Relaxed structures from a DFT study of these cases:
- the reaction EtOH → OEt* + H* (by O-H scission, opening one of the surface's Si-N bonds; EtOH = ethanol) on β-Si3N4(0001) with 6.0 OH and 6.0 NH per nm²
- the reaction OH* + EtOH → OEt* + H2O (EtOH = ethanol) on β-Si3N4(0001) with 6.0 OH and 6.0 NH per nm²
- ethanol adsorbed on β-Si3N4(0001) with 6.0 OH and 6.0 NH per nm²

They can include metastable forms and reference structures, such as a clean host or a free molecule. Learned potentials proposed many of the starting structures, and made any amorphous part.

A slab (C2H42N60O10Si45), relaxed in r2SCAN+rVV10 with the first 60 atoms held:
159
Lattice="13.1581 0 0 -6.5791 11.3953 0 0 0 27.5" pbc="T T F"
H 10.907 0.976 6
H 6.859 1.361 6
H 1.971 1.461 6
H 4.328 4.775 6
H 0.28 5.159 6
H 8.55 5.26 6
H -2.251 8.573 6
H 6.859 8.958 6
H 1.971 9.058 6
H 4.546 1.866 6.36
H -0.657 2.727 6.36
H 9.268 3.005 6.359
H -2.033 5.664 6.36
H 5.922 6.525 6.36
H 2.69 6.803 6.359
H 4.546 9.463 6.36
H -0.657 10.323 6.36
H -3.89 10.602 6.359
N 8.772 0 7.197
Si 10.487 0.212 7.197
Si 7.731 1.378 7.197
Si 1.52 2.207 7.197
N -0.203 2.392 7.197
N 4.609 2.426 7.197
N 8.752 2.779 7.197
N 2.193 3.798 7.197
Si 3.908 4.011 7.197
Si 1.152 5.177 7.197
Si 8.099 6.006 7.197
N -1.97 6.225 7.197
N 6.376 6.19 7.197
N 2.173 6.577 7.197
N -4.386 7.597 7.197
Si -2.672 7.809 7.197
Si 7.731 8.975 7.197
Si 1.52 9.804 7.197
N -0.203 9.989 7.197
N 4.609 10.023 7.197
N -4.406 10.375 7.197
N 4.386 0 8.649
N 10.985 1.02 8.649
N 1.97 1.372 8.649
N 6.782 1.406 8.649
Si 5.059 1.591 8.649
Si -1.152 2.42 8.649
Si 9.251 3.586 8.649
N -2.193 3.798 8.649
N 4.406 4.818 8.649
N 0.203 5.205 8.649
N 8.549 5.171 8.649
Si -1.52 5.39 8.649
Si 5.427 6.218 8.649
Si 2.672 7.384 8.649
N 4.386 7.597 8.649
N -2.173 8.617 8.649
N 1.97 8.969 8.649
N 6.782 9.003 8.649
Si 5.059 9.188 8.649
Si -1.152 10.017 8.649
Si -3.908 11.183 8.649
Si 10.486 0.201 10.097
Si 7.74 1.391 10.096
Si 1.504 2.21 10.097
N -0.221 2.392 10.1
N 4.611 2.41 10.098
N 8.761 2.794 10.099
N 2.193 3.8 10.125
Si 3.913 4 10.1
Si 1.161 5.192 10.101
Si 8.083 6.007 10.098
N -1.963 6.206 10.102
N 6.357 6.198 10.101
N 2.191 6.589 10.101
N -4.385 7.595 10.117
Si -2.664 7.793 10.096
Si 7.739 8.982 10.101
Si 1.505 9.804 10.098
N -0.221 9.992 10.098
N 4.619 10.011 10.102
N -4.391 10.384 10.098
N 2.187 11.393 10.112
N 10.957 1.015 11.541
N 1.96 1.377 11.544
N 6.796 1.437 11.546
N -2.162 8.591 11.548
N 1.938 8.968 11.549
Si -3.903 11.201 11.55
Si 5.079 1.589 11.558
Si -1.172 2.399 11.563
Si 9.243 3.604 11.563
N 4.419 4.796 11.553
N 0.223 5.228 11.554
N 8.516 5.174 11.55
Si -1.498 5.379 11.566
Si 5.412 6.214 11.564
Si 2.669 7.404 11.567
N 6.807 9.023 11.559
Si 5.083 9.202 11.576
Si -1.158 9.998 11.562
N 10.962 3.798 11.66
N 4.39 7.608 11.667
N -2.186 11.394 11.659
N -0.154 2.404 12.932
Si 10.455 0.238 13.014
Si 7.725 1.363 13.013
Si 1.53 2.22 13.003
N 4.564 2.442 12.966
N 8.753 2.739 12.974
Si 3.893 4.022 13.019
Si 1.148 5.15 13.026
Si 8.116 6.024 13.012
N -2.011 6.237 12.971
N 6.411 6.234 12.972
N 2.185 6.521 12.966
Si -2.684 7.812 13.01
Si 7.736 8.968 13.026
Si 1.543 9.813 13.016
N -0.168 10.01 12.971
N 4.581 10.086 12.95
N -4.376 10.343 12.982
N 8.753 0.004 13.117
N -4.382 7.602 13.128
N 2.198 3.792 13.166
H 4.109 1.819 13.632
H 9.522 2.651 13.639
H -2.472 5.615 13.635
H 2.947 6.447 13.638
H 6.092 6.934 13.64
H -3.567 10.176 13.584
H -0.465 10.735 13.624
H -0.582 2.855 13.733
H 4.366 9.486 13.74
H 1.994 0.365 14.01
H 6.02 1.971 14.241
H 8.451 4.242 14.231
H 5.281 5.196 14.233
H -1.314 9.011 14.218
O 10.852 1.122 14.323
O 2.012 1.313 14.294
O 6.742 1.327 14.318
O 4.367 4.879 14.326
O 0.186 5.139 14.343
O 8.632 5.193 14.32
H -0.545 5.771 14.263
H 1.86 8.043 14.262
O -2.229 8.692 14.31
O 2.047 8.992 14.333
O 6.799 8.943 14.357
H 6.541 9.817 14.704
H 11.692 0.857 14.76
H 0.631 0.664 15.414
O 13.007 0.1 15.556
H 4.112 10.796 16.612
H 5.215 9.407 16.671
C 6.173 11.312 16.967
C 4.993 10.383 17.107
H 12.545 0.891 17.42
H -6.091 10.892 17.436
H 4.756 10.236 18.161

A slab (C2H42N60O10Si45), relaxed in r2SCAN+rVV10 with the first 60 atoms held:
159
Lattice="13.1581 0 0 -6.5791 11.3953 0 0 0 27.5" pbc="T T F"
H 10.907 0.976 6
H 6.859 1.361 6
H 1.971 1.461 6
H 4.328 4.775 6
H 0.28 5.159 6
H 8.55 5.26 6
H -2.251 8.573 6
H 6.859 8.958 6
H 1.971 9.058 6
H 4.546 1.866 6.36
H -0.657 2.727 6.36
H 9.268 3.005 6.359
H -2.033 5.664 6.36
H 5.922 6.525 6.36
H 2.69 6.803 6.359
H 4.546 9.463 6.36
H -0.657 10.323 6.36
H -3.89 10.602 6.359
N 8.772 0 7.197
Si 10.487 0.212 7.197
Si 7.731 1.378 7.197
Si 1.52 2.207 7.197
N -0.203 2.392 7.197
N 4.609 2.426 7.197
N 8.752 2.779 7.197
N 2.193 3.798 7.197
Si 3.908 4.011 7.197
Si 1.152 5.177 7.197
Si 8.099 6.006 7.197
N -1.97 6.225 7.197
N 6.376 6.19 7.197
N 2.173 6.577 7.197
N -4.386 7.597 7.197
Si -2.672 7.809 7.197
Si 7.731 8.975 7.197
Si 1.52 9.804 7.197
N -0.203 9.989 7.197
N 4.609 10.023 7.197
N -4.406 10.375 7.197
N 4.386 0 8.649
N 10.985 1.02 8.649
N 1.97 1.372 8.649
N 6.782 1.406 8.649
Si 5.059 1.591 8.649
Si -1.152 2.42 8.649
Si 9.251 3.586 8.649
N -2.193 3.798 8.649
N 4.406 4.818 8.649
N 0.203 5.205 8.649
N 8.549 5.171 8.649
Si -1.52 5.39 8.649
Si 5.427 6.218 8.649
Si 2.672 7.384 8.649
N 4.386 7.597 8.649
N -2.173 8.617 8.649
N 1.97 8.969 8.649
N 6.782 9.003 8.649
Si 5.059 9.188 8.649
Si -1.152 10.017 8.649
Si -3.908 11.183 8.649
N 8.771 0.002 10.125
Si 10.492 0.202 10.1
Si 7.74 1.394 10.101
Si 1.504 2.208 10.097
N -0.221 2.4 10.101
N 4.616 2.407 10.102
N 8.77 2.791 10.101
N 2.195 3.796 10.116
Si 3.915 3.994 10.096
Si 1.16 5.184 10.101
Si 8.084 6.006 10.098
N -1.96 6.212 10.102
N 6.358 6.194 10.098
N 2.188 6.585 10.099
N 8.766 7.595 10.111
Si -2.672 7.798 10.097
Si 7.74 8.987 10.096
Si 1.504 9.807 10.096
N -0.221 9.989 10.1
N 4.611 10.007 10.098
N -4.398 10.39 10.099
N 4.417 4.792 11.547
N 8.517 5.17 11.549
N -2.201 8.612 11.541
N 1.96 8.974 11.544
N 6.796 9.033 11.546
N 10.998 0.997 11.553
N 1.937 1.376 11.55
N 6.802 1.43 11.554
Si 5.081 1.581 11.566
Si -1.166 2.415 11.564
Si 9.249 3.606 11.567
N 0.229 5.224 11.559
Si -1.496 5.404 11.575
Si 5.421 6.2 11.562
Si 2.676 7.403 11.55
Si 5.079 9.186 11.558
Si -1.172 9.996 11.563
Si -3.915 11.201 11.563
N 4.382 0 11.66
N -2.189 3.809 11.667
N 4.393 7.595 11.659
N -1.998 6.287 12.949
N -0.154 10.002 12.932
Si 10.472 0.224 13.019
Si 7.727 1.352 13.026
Si 1.537 2.225 13.012
N -0.167 2.434 12.972
N 4.568 2.439 12.972
N 8.764 2.724 12.966
Si 3.895 4.014 13.01
Si 1.157 5.17 13.027
Si 8.122 6.014 13.016
N 6.411 6.212 12.971
N 2.203 6.545 12.982
Si -2.703 7.835 13.014
Si 7.724 8.96 13.013
Si 1.53 9.817 13.003
N 4.566 10.04 12.967
N -4.407 10.337 12.975
N 2.198 3.804 13.128
N 8.753 7.601 13.118
N 2.198 11.389 13.166
H 4.105 1.817 13.634
H 9.528 2.647 13.637
H -0.487 3.133 13.641
H 3.012 6.377 13.585
H 6.114 6.938 13.624
H 4.11 9.417 13.632
H -3.637 10.248 13.638
H -2.209 5.688 13.741
H -0.579 10.46 13.73
H 1.996 7.962 14.009
H 1.873 0.443 14.229
H 11.86 1.396 14.234
H 5.266 5.215 14.213
H 6.019 9.568 14.237
O 10.946 1.081 14.326
O 6.763 1.342 14.341
O 2.054 1.394 14.319
H 6.029 1.971 14.254
H 8.442 4.241 14.254
O 4.352 4.895 14.309
O 8.625 5.191 14.332
O -2.304 8.715 14.325
O 2.012 8.911 14.294
O 6.741 8.924 14.318
O 0.219 5.144 14.358
H -0.031 6.017 14.714
H -1.458 8.451 14.751
H 0.632 8.27 15.405
O -0.145 7.7 15.554
H -2.443 6.924 16.581
H -1.268 5.605 16.757
C -0.428 7.576 16.966
C -1.559 6.591 17.126
H -0.702 8.559 17.361
H 0.474 7.233 17.48
H -1.824 6.494 18.179

A slab (C2H42N60O10Si45), relaxed in r2SCAN+rVV10 with the first 60 atoms held:
159
Lattice="13.1581 0 0 -6.5791 11.3953 0 0 0 27.5" pbc="T T F"
H 10.907 0.976 6
H 6.859 1.361 6
H 1.971 1.461 6
H 4.328 4.775 6
H 0.28 5.159 6
H 8.55 5.26 6
H -2.251 8.573 6
H 6.859 8.958 6
H 1.971 9.058 6
H 4.546 1.866 6.36
H -0.657 2.727 6.36
H 9.268 3.005 6.359
H -2.033 5.664 6.36
H 5.922 6.525 6.36
H 2.69 6.803 6.359
H 4.546 9.463 6.36
H -0.657 10.323 6.36
H -3.89 10.602 6.359
N 8.772 0 7.197
Si 10.487 0.212 7.197
Si 7.731 1.378 7.197
Si 1.52 2.207 7.197
N -0.203 2.392 7.197
N 4.609 2.426 7.197
N 8.752 2.779 7.197
N 2.193 3.798 7.197
Si 3.908 4.011 7.197
Si 1.152 5.177 7.197
Si 8.099 6.006 7.197
N -1.97 6.225 7.197
N 6.376 6.19 7.197
N 2.173 6.577 7.197
N -4.386 7.597 7.197
Si -2.672 7.809 7.197
Si 7.731 8.975 7.197
Si 1.52 9.804 7.197
N -0.203 9.989 7.197
N 4.609 10.023 7.197
N -4.406 10.375 7.197
N 4.386 0 8.649
N 10.985 1.02 8.649
N 1.97 1.372 8.649
N 6.782 1.406 8.649
Si 5.059 1.591 8.649
Si -1.152 2.42 8.649
Si 9.251 3.586 8.649
N -2.193 3.798 8.649
N 4.406 4.818 8.649
N 0.203 5.205 8.649
N 8.549 5.171 8.649
Si -1.52 5.39 8.649
Si 5.427 6.218 8.649
Si 2.672 7.384 8.649
N 4.386 7.597 8.649
N -2.173 8.617 8.649
N 1.97 8.969 8.649
N 6.782 9.003 8.649
Si 5.059 9.188 8.649
Si -1.152 10.017 8.649
Si -3.908 11.183 8.649
Si 10.492 0.2 10.096
Si 7.74 1.386 10.101
Si 1.504 2.208 10.101
N -0.221 2.401 10.1
N 4.616 2.412 10.098
N 8.762 2.791 10.103
N 2.191 3.798 10.123
Si 3.911 3.997 10.095
Si 1.159 5.189 10.099
Si 8.084 6.007 10.099
N -1.969 6.205 10.101
N 6.359 6.199 10.099
N 2.185 6.589 10.099
N -4.386 7.597 10.121
Si -2.666 7.796 10.098
Si 7.741 8.989 10.098
Si 1.505 9.807 10.096
N -0.22 9.99 10.099
N 4.616 10.008 10.099
N -4.392 10.39 10.102
N 2.195 11.393 10.111
N 10.996 0.998 11.545
N 4.399 4.815 11.539
N 1.944 8.972 11.544
N 6.8 9.026 11.55
N 1.942 1.376 11.552
N 6.802 1.409 11.551
Si 5.084 1.587 11.561
Si -1.164 2.408 11.564
Si 9.232 3.599 11.573
N 0.216 5.227 11.551
N 8.514 5.173 11.554
Si -1.507 5.383 11.566
Si 5.41 6.213 11.556
Si 2.664 7.405 11.56
N -2.164 8.59 11.55
Si 5.08 9.191 11.563
Si -1.162 10 11.564
Si -3.908 11.205 11.566
N 10.956 3.796 11.672
N 4.385 7.605 11.663
N -2.189 11.393 11.66
N 4.572 2.472 12.92
Si 10.467 0.226 13.008
Si 7.71 1.353 13.035
Si 1.547 2.217 13.023
N -0.161 2.424 12.965
N 8.731 2.738 12.989
Si 3.887 4.019 12.994
Si 1.147 5.161 13.019
Si 8.108 6.018 13.018
N -2.018 6.242 12.972
N 6.399 6.223 12.976
N 2.175 6.535 12.967
Si -2.692 7.82 13.016
Si 7.732 8.962 13.016
Si 1.54 9.817 13.009
N -0.166 10.003 12.972
N 4.577 10.048 12.972
N -4.399 10.335 12.973
N 8.776 -0.001 13.112
N 8.767 7.598 13.144
N 2.192 3.807 13.16
H 9.507 2.637 13.644
H -0.471 3.13 13.632
H -2.486 5.622 13.633
H 2.94 6.454 13.636
H 6.114 6.968 13.613
H 4.102 9.429 13.629
H -3.629 10.242 13.634
H -0.462 10.725 13.632
H 4.427 1.911 13.752
H 5.281 5.248 14.135
H 11.836 1.405 14.243
H 8.442 4.239 14.243
H -0.564 5.765 14.242
H -1.321 9.008 14.236
H 6.018 9.558 14.236
H 1.852 0.439 14.254
O 10.918 1.1 14.313
O 6.768 1.187 14.337
O 2.029 1.389 14.342
O 4.391 4.874 14.31
O 0.168 5.133 14.325
O 8.629 5.189 14.323
H 1.867 8.044 14.25
O -2.235 8.689 14.32
O 6.747 8.921 14.318
O 2.075 8.99 14.313
H 6.234 1.855 14.821
H 4.82 3.524 15.613
H 4.214 0.168 15.672
O 5.177 2.659 15.868
H 3.261 2.273 16.561
C 4.488 0.511 16.673
C 4.294 2.002 16.794
H 5.527 0.237 16.859
H -2.722 11.382 17.392
H 4.527 2.342 17.809

A slab (C2H42N60O10Si45), relaxed in r2SCAN+rVV10 with the first 60 atoms held:
159
Lattice="13.1581 0 0 -6.5791 11.3953 0 0 0 27.5" pbc="T T F"
H 10.907 0.976 6
H 6.859 1.361 6
H 1.971 1.461 6
H 4.328 4.775 6
H 0.28 5.159 6
H 8.55 5.26 6
H -2.251 8.573 6
H 6.859 8.958 6
H 1.971 9.058 6
H 4.546 1.866 6.36
H -0.657 2.727 6.36
H 9.268 3.005 6.359
H -2.033 5.664 6.36
H 5.922 6.525 6.36
H 2.69 6.803 6.359
H 4.546 9.463 6.36
H -0.657 10.323 6.36
H -3.89 10.602 6.359
N 8.772 0 7.197
Si 10.487 0.212 7.197
Si 7.731 1.378 7.197
Si 1.52 2.207 7.197
N -0.203 2.392 7.197
N 4.609 2.426 7.197
N 8.752 2.779 7.197
N 2.193 3.798 7.197
Si 3.908 4.011 7.197
Si 1.152 5.177 7.197
Si 8.099 6.006 7.197
N -1.97 6.225 7.197
N 6.376 6.19 7.197
N 2.173 6.577 7.197
N -4.386 7.597 7.197
Si -2.672 7.809 7.197
Si 7.731 8.975 7.197
Si 1.52 9.804 7.197
N -0.203 9.989 7.197
N 4.609 10.023 7.197
N -4.406 10.375 7.197
N 4.386 0 8.649
N 10.985 1.02 8.649
N 1.97 1.372 8.649
N 6.782 1.406 8.649
Si 5.059 1.591 8.649
Si -1.152 2.42 8.649
Si 9.251 3.586 8.649
N -2.193 3.798 8.649
N 4.406 4.818 8.649
N 0.203 5.205 8.649
N 8.549 5.171 8.649
Si -1.52 5.39 8.649
Si 5.427 6.218 8.649
Si 2.672 7.384 8.649
N 4.386 7.597 8.649
N -2.173 8.617 8.649
N 1.97 8.969 8.649
N 6.782 9.003 8.649
Si 5.059 9.188 8.649
Si -1.152 10.017 8.649
Si -3.908 11.183 8.649
N 8.771 -0.001 10.12
Si 10.492 0.196 10.098
Si 7.738 1.39 10.099
Si 1.507 2.211 10.099
N -0.219 2.395 10.097
N 4.615 2.41 10.1
N 8.762 2.791 10.097
N 2.195 3.801 10.117
Si 3.915 3.997 10.099
Si 1.163 5.191 10.096
Si 8.082 6.008 10.099
N -1.968 6.207 10.095
N 6.357 6.196 10.101
N 2.187 6.593 10.102
N -4.386 7.598 10.123
Si -2.665 7.796 10.1
Si 7.739 8.988 10.1
Si 1.503 9.806 10.099
N -0.222 9.993 10.102
N 4.616 10.003 10.102
N -4.397 10.39 10.1
N 10.996 0.989 11.549
N 0.219 5.229 11.544
Si -1.501 5.375 11.55
N 4.383 0.001 11.641
N 1.943 1.383 11.555
N 6.799 1.431 11.553
Si 5.077 1.584 11.563
Si -1.167 2.4 11.556
Si 9.244 3.606 11.557
N 10.964 3.792 11.644
N 4.419 4.788 11.554
N 8.52 5.176 11.55
Si 5.414 6.202 11.566
Si 2.663 7.408 11.566
N -2.159 8.585 11.557
N 1.937 8.977 11.556
N 6.805 9.02 11.556
Si 5.084 9.183 11.567
Si -1.17 10.005 11.564
Si -3.917 11.206 11.562
N 4.385 7.597 11.665
Si 10.469 0.22 13.017
Si 7.734 1.369 13.019
Si 1.525 2.226 13.018
N -0.177 2.425 12.964
N 4.559 2.43 12.973
N 8.77 2.736 12.963
Si 3.887 4.011 13.018
Si 1.148 5.163 13.013
Si 8.117 6.016 13.021
N -2.025 6.213 12.952
N 6.414 6.221 12.971
N 2.172 6.54 12.973
Si -2.68 7.794 13.015
Si 7.745 8.965 13.023
Si 1.525 9.823 13.022
N -0.18 10.023 12.978
N 4.568 10.039 12.972
N -4.399 10.338 12.962
N 8.771 0.004 13.149
N 2.188 3.807 13.134
N -4.377 7.598 13.165
H 4.107 1.792 13.632
H 9.541 2.643 13.623
H -0.486 3.137 13.626
H -2.486 5.59 13.614
H 2.944 6.439 13.631
H 6.109 6.935 13.633
H 4.104 9.418 13.635
H -3.684 10.394 13.688
H -0.526 10.705 13.659
H -1.208 8.914 14.134
H 11.847 1.401 14.24
H 6.006 1.95 14.225
H 8.446 4.228 14.239
H 5.266 5.189 14.246
H -0.567 5.758 14.239
H 1.864 8.038 14.242
O 10.93 1.089 14.32
O 6.775 1.367 14.333
O 4.349 4.878 14.322
O 0.166 5.125 14.316
O 8.634 5.177 14.322
O -2.104 8.573 14.334
O 6.764 8.928 14.329
O 2.043 8.989 14.326
H 6.037 9.566 14.251
H 1.927 0.503 14.372
O 2.026 1.463 14.363
O -2.389 11.126 15.138
H -2.355 10.178 15.335
H 4.372 1.516 16.079
C 4.28 0.467 16.366
H 6.39 0.15 16.636
H 3.342 0.368 16.925
C 5.463 0.021 17.195
H -1.216 10.365 17.477
H 5.526 0.606 18.115

A slab (C2H42N60O10Si45), relaxed in r2SCAN+rVV10 with the first 60 atoms held:
159
Lattice="13.1581 0 0 -6.5791 11.3953 0 0 0 27.5" pbc="T T F"
H 10.907 0.976 6
H 6.859 1.361 6
H 1.971 1.461 6
H 4.328 4.775 6
H 0.28 5.159 6
H 8.55 5.26 6
H -2.251 8.573 6
H 6.859 8.958 6
H 1.971 9.058 6
H 4.546 1.866 6.36
H -0.657 2.727 6.36
H 9.268 3.005 6.359
H -2.033 5.664 6.36
H 5.922 6.525 6.36
H 2.69 6.803 6.359
H 4.546 9.463 6.36
H -0.657 10.323 6.36
H -3.89 10.602 6.359
N 8.772 0 7.197
Si 10.487 0.212 7.197
Si 7.731 1.378 7.197
Si 1.52 2.207 7.197
N -0.203 2.392 7.197
N 4.609 2.426 7.197
N 8.752 2.779 7.197
N 2.193 3.798 7.197
Si 3.908 4.011 7.197
Si 1.152 5.177 7.197
Si 8.099 6.006 7.197
N -1.97 6.225 7.197
N 6.376 6.19 7.197
N 2.173 6.577 7.197
N -4.386 7.597 7.197
Si -2.672 7.809 7.197
Si 7.731 8.975 7.197
Si 1.52 9.804 7.197
N -0.203 9.989 7.197
N 4.609 10.023 7.197
N -4.406 10.375 7.197
N 4.386 0 8.649
N 10.985 1.02 8.649
N 1.97 1.372 8.649
N 6.782 1.406 8.649
Si 5.059 1.591 8.649
Si -1.152 2.42 8.649
Si 9.251 3.586 8.649
N -2.193 3.798 8.649
N 4.406 4.818 8.649
N 0.203 5.205 8.649
N 8.549 5.171 8.649
Si -1.52 5.39 8.649
Si 5.427 6.218 8.649
Si 2.672 7.384 8.649
N 4.386 7.597 8.649
N -2.173 8.617 8.649
N 1.97 8.969 8.649
N 6.782 9.003 8.649
Si 5.059 9.188 8.649
Si -1.152 10.017 8.649
Si -3.908 11.183 8.649
N 8.774 0.003 10.115
Si 10.493 0.197 10.097
Si 7.738 1.388 10.098
Si 1.504 2.211 10.097
N -0.222 2.399 10.099
N 4.614 2.409 10.1
N 8.758 2.792 10.1
N 2.193 3.8 10.12
Si 3.914 3.996 10.098
Si 1.16 5.191 10.098
Si 8.084 6.006 10.099
N -1.967 6.21 10.1
N 6.358 6.192 10.1
N 2.189 6.588 10.099
N 8.768 7.596 10.12
Si -2.671 7.8 10.107
Si 7.737 8.987 10.099
Si 1.514 9.806 10.095
N -0.216 9.991 10.102
N 4.622 10.008 10.1
N -4.4 10.389 10.098
N 10.994 0.993 11.548
N 0.216 5.228 11.548
N 2.009 8.991 11.53
N 1.94 1.382 11.552
N 6.792 1.409 11.55
Si 5.072 1.575 11.559
Si -1.173 2.408 11.558
Si 9.234 3.6 11.566
N 4.419 4.788 11.552
N 8.516 5.172 11.552
Si -1.507 5.384 11.562
Si 5.42 6.197 11.566
Si 2.68 7.407 11.555
N -2.188 8.597 11.568
N 6.804 9.027 11.555
Si 5.082 9.185 11.565
Si -1.162 9.993 11.566
Si -3.916 11.205 11.556
N -2.199 11.389 11.637
N 10.955 3.797 11.658
N 4.399 7.593 11.665
N -0.146 9.952 12.934
Si 10.466 0.223 13.014
Si 7.714 1.337 13.021
Si 1.522 2.229 13.012
N -0.18 2.432 12.965
N 4.556 2.433 12.967
N 8.741 2.721 12.967
Si 3.886 4.014 13.015
Si 1.15 5.169 13.013
Si 8.118 6.016 13.02
N -2.025 6.229 12.966
N 6.412 6.212 12.977
N 2.182 6.538 12.96
Si -2.681 7.809 13.04
Si 7.739 8.962 13.021
Si 1.543 9.804 13
N 4.573 10.043 12.975
N -4.404 10.343 12.967
N 2.187 3.805 13.143
N 2.19 11.389 13.144
N 8.77 7.598 13.15
H 4.101 1.799 13.626
H 9.51 2.631 13.631
H -0.484 3.148 13.623
H -2.475 5.603 13.633
H 2.946 6.451 13.629
H 6.107 6.932 13.632
H 4.102 9.422 13.633
H -0.602 9.528 13.737
H -3.677 10.404 13.677
H 11.834 1.416 14.233
H 6.036 2.054 14.192
H 8.447 4.228 14.235
H 5.268 5.196 14.229
H 1.847 8.029 14.24
H 6.023 9.568 14.231
H 1.824 0.464 14.263
O 10.922 1.094 14.317
O 2.011 1.412 14.337
O 6.723 1.375 14.331
O 4.356 4.872 14.322
O 0.176 5.138 14.322
O 8.638 5.177 14.32
H -0.541 5.79 14.262
O 6.76 8.941 14.329
O 2.038 8.977 14.318
O -2.077 8.495 14.382
H 5.334 0.056 14.715
H -2.235 9.403 14.721
O -2.094 11.08 15.024
C 4.211 0.195 16.347
H 3.9 1.24 16.264
H -4.376 10.799 16.365
H 5.127 0.145 16.942
H -3.154 9.708 17.042
C -3.461 10.752 16.96
H -3.697 11.119 17.959

A slab (C2H42N60O10Si45), relaxed in r2SCAN+rVV10 with the first 60 atoms held:
159
Lattice="13.1581 0 0 -6.5791 11.3953 0 0 0 27.5" pbc="T T F"
H 10.907 0.976 6
H 6.859 1.361 6
H 1.971 1.461 6
H 4.328 4.775 6
H 0.28 5.159 6
H 8.55 5.26 6
H -2.251 8.573 6
H 6.859 8.958 6
H 1.971 9.058 6
H 4.546 1.866 6.36
H -0.657 2.727 6.36
H 9.268 3.005 6.359
H -2.033 5.664 6.36
H 5.922 6.525 6.36
H 2.69 6.803 6.359
H 4.546 9.463 6.36
H -0.657 10.323 6.36
H -3.89 10.602 6.359
N 8.772 0 7.197
Si 10.487 0.212 7.197
Si 7.731 1.378 7.197
Si 1.52 2.207 7.197
N -0.203 2.392 7.197
N 4.609 2.426 7.197
N 8.752 2.779 7.197
N 2.193 3.798 7.197
Si 3.908 4.011 7.197
Si 1.152 5.177 7.197
Si 8.099 6.006 7.197
N -1.97 6.225 7.197
N 6.376 6.19 7.197
N 2.173 6.577 7.197
N -4.386 7.597 7.197
Si -2.672 7.809 7.197
Si 7.731 8.975 7.197
Si 1.52 9.804 7.197
N -0.203 9.989 7.197
N 4.609 10.023 7.197
N -4.406 10.375 7.197
N 4.386 0 8.649
N 10.985 1.02 8.649
N 1.97 1.372 8.649
N 6.782 1.406 8.649
Si 5.059 1.591 8.649
Si -1.152 2.42 8.649
Si 9.251 3.586 8.649
N -2.193 3.798 8.649
N 4.406 4.818 8.649
N 0.203 5.205 8.649
N 8.549 5.171 8.649
Si -1.52 5.39 8.649
Si 5.427 6.218 8.649
Si 2.672 7.384 8.649
N 4.386 7.597 8.649
N -2.173 8.617 8.649
N 1.97 8.969 8.649
N 6.782 9.003 8.649
Si 5.059 9.188 8.649
Si -1.152 10.017 8.649
Si -3.908 11.183 8.649
Si 10.486 0.201 10.099
Si 7.74 1.391 10.096
Si 1.504 2.211 10.095
N -0.221 2.392 10.101
N 4.611 2.411 10.098
N 8.761 2.794 10.099
N 2.192 3.8 10.125
Si 3.913 4 10.1
Si 1.161 5.192 10.101
Si 8.083 6.007 10.098
N -1.963 6.206 10.102
N 6.358 6.199 10.101
N 2.191 6.588 10.101
N -4.385 7.595 10.117
Si -2.664 7.793 10.096
Si 7.739 8.982 10.101
Si 1.505 9.804 10.098
N -0.221 9.992 10.098
N 4.619 10.011 10.102
N -4.391 10.383 10.098
N 2.188 11.393 10.111
N 10.957 1.014 11.545
N 1.962 1.377 11.541
N 6.797 1.436 11.546
N -2.162 8.592 11.547
N 1.938 8.967 11.548
Si -3.901 11.201 11.548
Si 5.08 1.589 11.558
Si -1.172 2.398 11.564
Si 9.243 3.603 11.564
N 4.419 4.796 11.552
N 0.222 5.227 11.554
N 8.517 5.174 11.551
Si -1.498 5.379 11.566
Si 5.412 6.214 11.564
Si 2.669 7.404 11.566
N 6.807 9.024 11.559
Si 5.083 9.203 11.576
Si -1.157 9.998 11.561
N 10.962 3.798 11.661
N 4.39 7.608 11.667
N -2.185 11.394 11.658
N -0.152 2.401 12.931
Si 10.457 0.237 13.02
Si 7.725 1.361 13.013
Si 1.531 2.221 12.998
N 4.566 2.443 12.966
N 8.751 2.74 12.975
Si 3.894 4.023 13.019
Si 1.147 5.15 13.027
Si 8.116 6.024 13.012
N -2.009 6.239 12.972
N 6.411 6.233 12.972
N 2.183 6.521 12.964
Si -2.684 7.812 13.01
Si 7.735 8.97 13.026
Si 1.543 9.812 13.015
N -0.169 10.008 12.971
N 4.581 10.084 12.953
N -4.373 10.344 12.981
N 8.753 0.002 13.115
N -4.382 7.604 13.129
N 2.198 3.792 13.165
H 4.114 1.821 13.633
H 9.517 2.654 13.643
H -2.469 5.617 13.636
H 2.944 6.449 13.639
H 6.091 6.933 13.64
H -3.562 10.17 13.58
H -0.464 10.735 13.623
H -0.586 2.83 13.741
H 4.357 9.48 13.737
H 2.014 0.36 13.993
H 6.023 1.973 14.241
H 8.45 4.245 14.236
H 5.28 5.195 14.236
H -1.316 9.014 14.217
O 10.85 1.123 14.328
O 2.01 1.308 14.287
O 6.742 1.324 14.317
O 4.367 4.879 14.326
O 0.188 5.14 14.343
O 8.633 5.196 14.321
H -0.544 5.772 14.263
H 1.854 8.041 14.261
O -2.231 8.694 14.31
O 2.045 8.989 14.33
O 6.798 8.946 14.357
H 6.526 9.822 14.693
H 11.641 0.829 14.83
H 0.605 0.663 15.263
O 13.022 0.097 15.558
H -5.052 9.728 16.746
C 6.596 11.25 16.974
H -4.409 11.362 17.004
H 5.794 10.561 17.238
C -5.203 10.665 17.283
H -0.148 0.791 17.514
H -5.113 10.467 18.353
